Relaxed crystal structures

CdTeSe (P213), relaxed in r2SCAN+rVV10:
{"group": "P2_13", "cell": {"a": 6.91}, "sites": [["Cd", "4a", 0.0137, 0.0137, 0.0137], ["Te", "4a", 0.3899, 0.3899, 0.3899], ["Se", "4a", 0.6042, 0.6042, 0.6042]]}

CdTe2 (Pnnm), relaxed in r2SCAN+rVV10:
{"group": "Pnnm", "cell": {"a": 5.873, "b": 7.242, "c": 4.487}, "sites": [["Cd", "2a", 0, 0, 0], ["Te", "4g", 0.1891, 0.3866, 0]]}

CdTe (Pa-3), relaxed in r2SCAN+rVV10:
{"group": "Pa-3", "cell": {"a": 7.952}, "sites": [["Cd", "8c", 0.3457, 0.3457, 0.3457], ["Te", "8c", 0.1414, 0.1414, 0.1414]]}
